Relaxed point defects in Bi2Te3 (C2/m)

Each is one defect in a periodic cell, named by the atoms that it adds and removes. Nearby atoms may have rearranged, and its site needn't be the most stable one. Unless it was free, the lattice is the bulk crystal's, which may come from another functional.

One interstitial Li atom (Bi20LiTe30, charge +1), relaxed in r2SCAN+rVV10:
51
Lattice="-0.7337 0 10.1988 7.867 -10.8057 -0.0451 7.867 10.8057 -0.0451" pbc="T T T"
Li 7.9 -2.16 -0.009
Te 6.622 -8.618 1.388
Te 10.468 -6.444 1.391
Te 2.593 0.003 1.435
Te 10.471 2.125 1.391
Te 6.621 4.294 1.387
Te 10.459 6.482 1.39
Te 6.612 8.644 1.359
Te 6.625 -4.233 1.548
Te 6.628 -0.083 1.546
Te 10.444 -2.156 1.552
Bi 7.979 -6.503 2.937
Bi 0.078 -0.011 2.941
Bi 7.982 2.178 2.937
Bi 7.943 6.488 2.895
Bi 11.825 4.309 3.032
Bi 11.919 -4.363 3.092
Bi 3.954 -2.16 3.126
Bi 11.923 0.048 3.093
Bi 3.957 2.179 3.075
Bi 8.015 -2.162 3.241
Te 9.732 -4.365 5.001
Te 1.743 -2.161 5.028
Te 9.734 0.042 5
Te 1.777 2.182 5.005
Te 9.644 4.302 4.963
Te 5.229 -4.353 5.131
Te 13.227 -2.161 5.094
Te 5.23 0.03 5.129
Te 13.19 2.199 5.115
Te 5.321 4.285 5.157
Bi 6.942 -2.16 6.931
Bi 3.037 -4.35 7.037
Bi 11.011 -2.163 6.988
Bi 3.039 0.021 7.035
Bi 11.005 2.198 7.048
Bi 3.138 4.278 7.092
Bi 6.982 -6.488 7.177
Bi 14.875 -0.001 7.163
Bi 6.982 2.17 7.174
Bi 7.008 6.49 7.205
Te 8.356 -4.243 8.583
Te 4.503 -2.163 8.61
Te 8.355 -0.079 8.581
Te 8.346 -8.613 8.716
Te 4.501 -6.435 8.735
Te 12.367 0.007 8.675
Te 4.503 2.108 8.734
Te 8.346 4.292 8.711
Te 4.501 6.471 8.717
Te 8.344 8.644 8.737

One interstitial Li atom (Bi20LiTe30, charge -1), loosely relaxed in r2SCAN+rVV10:
51
Lattice="-0.7337 0 10.1988 7.867 -10.8057 -0.0451 7.867 10.8057 -0.0451" pbc="T T T"
Li 7.892 -2.162 -0.034
Te 10.632 -2.157 1.242
Te 6.673 -8.594 1.396
Te 10.498 -6.425 1.351
Te 2.655 0.016 1.449
Te 10.494 2.11 1.354
Te 6.674 4.279 1.397
Te 10.518 6.472 1.408
Te 6.765 8.649 1.438
Te 6.653 -4.163 1.696
Te 6.655 -0.152 1.697
Bi 12.012 -4.23 2.838
Bi 12.014 -0.083 2.836
Bi 8.02 -6.482 2.949
Bi 0.188 0.027 2.997
Bi 8.015 2.163 2.951
Bi 11.849 4.263 3.035
Bi 8.05 6.459 2.954
Bi 3.982 2.227 3.078
Bi 4.035 -2.159 3.173
Bi 8.078 -2.162 3.563
Te 9.9 -4.334 4.857
Te 9.901 0.012 4.856
Te 1.724 -2.158 5.004
Te 1.785 2.206 5.006
Te 9.65 4.28 4.963
Te 13.283 -2.162 5.089
Te 13.219 2.205 5.095
Te 5.104 -4.334 5.245
Te 5.105 0.013 5.249
Te 5.349 4.276 5.153
Bi 6.925 -2.161 6.546
Bi 10.979 -2.164 6.923
Bi 11.02 2.217 7.022
Bi 14.824 0.029 7.107
Bi 3.152 4.255 7.079
Bi 6.982 -6.483 7.16
Bi 6.984 2.161 7.165
Bi 6.951 6.454 7.157
Bi 2.99 -4.24 7.263
Bi 2.994 -0.097 7.269
Te 8.35 -4.171 8.41
Te 8.353 -0.159 8.41
Te 12.355 0.012 8.65
Te 8.325 -8.599 8.716
Te 8.328 4.275 8.718
Te 4.482 6.468 8.701
Te 8.241 8.644 8.667
Te 4.501 -6.432 8.752
Te 4.503 2.102 8.76
Te 4.378 -2.17 8.86

One interstitial Li atom (Bi20LiTe30, atomic moments summing to 0.6 μB), relaxed in r2SCAN+rVV10:
51
Lattice="-0.7337 0 10.1988 7.867 -10.8057 -0.0451 7.867 10.8057 -0.0451" pbc="T T T"
Li 7.871 -2.161 -0.023
Te 6.639 -8.603 1.394
Te 10.463 -6.423 1.377
Te 10.521 -2.157 1.443
Te 2.625 0.011 1.447
Te 10.462 2.109 1.379
Te 6.64 4.28 1.393
Te 10.49 6.477 1.403
Te 6.683 8.645 1.388
Te 6.639 -4.191 1.624
Te 6.64 -0.127 1.622
Bi 7.99 6.471 2.918
Bi 7.983 -6.494 2.954
Bi 11.96 -4.294 2.985
Bi 0.125 0.007 2.963
Bi 11.961 -0.018 2.981
Bi 7.983 2.168 2.959
Bi 11.823 4.276 3.032
Bi 3.955 2.216 3.074
Bi 3.99 -2.158 3.165
Bi 8.031 -2.161 3.424
Te 9.804 -4.352 4.942
Te 9.807 0.029 4.941
Te 1.72 -2.161 5.024
Te 1.766 2.198 5.003
Te 9.633 4.285 4.959
Te 13.241 -2.161 5.098
Te 13.201 2.202 5.118
Te 5.158 -4.35 5.184
Te 5.158 0.027 5.182
Te 5.333 4.282 5.162
Bi 6.932 -2.16 6.708
Bi 10.974 -2.165 6.96
Bi 11.01 2.211 7.044
Bi 3.002 -4.3 7.145
Bi 3.002 -0.034 7.141
Bi 3.144 4.263 7.092
Bi 6.982 -6.487 7.164
Bi 14.844 0.015 7.152
Bi 6.981 2.168 7.166
Bi 6.973 6.474 7.195
Te 8.325 -4.195 8.503
Te 8.325 -0.129 8.502
Te 8.326 -8.6 8.723
Te 4.503 -6.428 8.743
Te 4.443 -2.166 8.687
Te 12.346 0.007 8.671
Te 4.502 2.098 8.744
Te 8.327 4.279 8.722
Te 4.477 6.471 8.718
Te 8.279 8.643 8.726
